Relaxed structures from a DFT study of Nb on Zn's site in ZnO (P63mc)

They can include metastable forms, forms that only their symmetry keeps from distorting, and reference structures, such as a clean host or a free molecule. Many lattices were held, and may come from another functional. Learned potentials proposed many of the starting structures, and made any amorphous part.

A supercell with the defect (1 Nb, 70 O and 69 Zn atoms, charge +3), relaxed in r2SCAN:
140
Lattice="0 11.2078 -5.2115 8.0885 -8.4059 -5.2115 -8.0885 -8.4059 -5.2115" pbc="T T T"
O 0.005 -9.338 -13.657
O 0.021 -3.741 -13.692
Zn 0.016 -7.472 -13.026
Zn -1.601 -4.667 -13.033
Zn 1.614 -4.672 -13.01
Zn -3.228 -1.883 -13.029
Zn 0 -1.876 -13.016
Zn 3.237 -1.878 -13.024
O 0.01 -7.481 -11.056
O 3.224 -7.48 -11.054
O -1.618 -4.672 -11.063
O 1.616 -4.673 -11.054
O -3.243 -1.859 -11.058
O -1.634 0.932 -11.053
O 4.868 0.932 -11.051
O 0.019 -13.075 -11.038
O -1.599 -10.28 -11.048
O 1.618 -10.281 -11.045
O -3.226 -7.483 -11.044
O -0.01 -1.883 -11.045
O 3.245 -1.884 -11.049
O -4.855 0.943 -11.05
O 1.618 0.933 -10.953
Zn -0.044 1.894 -10.451
Zn 3.279 1.895 -10.451
Zn -0.046 -14.913 -10.417
Zn -1.62 -12.136 -10.406
Zn 1.617 -12.114 -10.365
Zn 0.014 -9.337 -10.404
Zn -1.587 -6.533 -10.442
Zn 1.617 -6.536 -10.423
Zn -0.001 -3.752 -10.42
Zn 3.234 -3.753 -10.421
Zn -3.213 -3.719 -10.439
Zn 1.618 -0.991 -10.448
Zn -4.851 -0.943 -10.409
Zn -1.622 -0.939 -10.427
Zn 4.854 -0.941 -10.426
Zn -6.475 1.803 -10.412
Zn -3.234 1.858 -10.393
Zn 6.467 1.86 -10.396
O -1.607 -6.522 -8.464
O 1.617 -6.526 -8.451
O 4.841 -6.525 -8.463
O -6.469 -3.745 -8.45
O -3.221 -3.727 -8.461
O 6.462 -3.726 -8.461
O -6.469 1.888 -8.479
O -4.876 4.662 -8.48
O 1.62 4.667 -8.455
O -1.616 -12.15 -8.44
O 1.617 -12.131 -8.4
O -3.244 -9.336 -8.449
O 0.007 -9.337 -8.422
O 3.225 -9.341 -8.421
O 0.002 -3.738 -8.447
O 3.235 -3.74 -8.448
O 1.617 -0.959 -8.41
O -4.86 -0.933 -8.444
O -1.622 -0.931 -8.447
O 4.857 -0.933 -8.447
O -3.249 1.87 -8.432
O -0.023 1.879 -8.414
O 3.259 1.878 -8.414
O 6.488 1.87 -8.435
O -1.631 4.667 -8.449
O 4.868 4.665 -8.449
O -4.855 -6.537 -8.335
Zn 1.618 0.934 -8.233
Zn -4.747 -10.37 -7.776
Zn -1.597 -10.29 -7.821
Zn 1.614 -10.269 -7.756
Zn 4.832 -10.287 -7.817
Zn -3.095 -7.516 -7.777
Zn 0.018 -7.46 -7.825
Zn 3.213 -7.464 -7.826
Zn -1.606 -4.659 -7.82
Zn 1.617 -4.665 -7.823
Zn 4.848 -4.66 -7.825
Zn -4.824 -4.524 -7.766
Zn -3.24 -1.853 -7.816
Zn -0.034 -1.888 -7.829
Zn 3.266 -1.89 -7.831
Zn 6.474 -1.851 -7.811
Zn -6.473 -1.847 -7.8
Zn -4.865 0.933 -7.812
Zn -1.652 0.922 -7.821
Zn 4.89 0.922 -7.828
Zn -3.25 3.74 -7.825
Zn -0.004 3.773 -7.832
Zn 3.242 3.769 -7.829
Zn -1.632 6.526 -7.819
Zn 1.621 6.528 -7.822
O -6.468 -7.474 -6.128
O 4.873 -4.671 -5.85
O -3.236 3.734 -5.852
O -3.243 -7.482 -5.836
O -0.008 -7.46 -5.843
O 3.244 -7.46 -5.844
O 6.483 -7.48 -5.838
O -4.873 -4.668 -5.827
O -1.636 -4.671 -5.848
O 1.619 -4.665 -5.846
O -3.254 -1.872 -5.839
O -0.018 -1.869 -5.834
O 3.253 -1.87 -5.834
O -1.626 0.924 -5.828
O 3.23 3.75 -5.835
O 0.005 3.752 -5.836
O -1.613 6.546 -5.848
O 1.619 6.553 -5.849
O -0.002 9.346 -5.84
Zn 1.617 -1.014 -5.355
Zn 3.301 1.906 -5.351
Zn -0.067 1.91 -5.344
Zn -4.798 -6.505 -5.204
Zn -1.613 -6.525 -5.206
Zn 1.619 -6.532 -5.226
Zn 4.851 -6.525 -5.208
Zn -0.008 -3.763 -5.233
Zn 3.246 -3.763 -5.232
Zn -3.233 -3.729 -5.198
Zn -4.866 -0.93 -5.192
Zn -1.649 -0.949 -5.219
Zn 4.883 -0.95 -5.218
Zn -3.267 1.873 -5.23
Zn -1.641 4.686 -5.228
Zn 1.618 4.702 -5.218
Zn -0.002 7.458 -5.201
O 1.617 0.932 -5.096
O 0.001 -3.755 -3.254
O 3.236 -3.754 -3.254
O -3.239 -3.74 -3.231
O -1.612 -0.93 -3.239
O 1.617 -0.933 -3.126
O 0.006 1.869 -3.121
Nb 1.62 0.933 -2.849
Zn -0.113 -1.965 -2.567
Zn -1.756 0.888 -2.567
Zn -0.023 3.883 -2.553
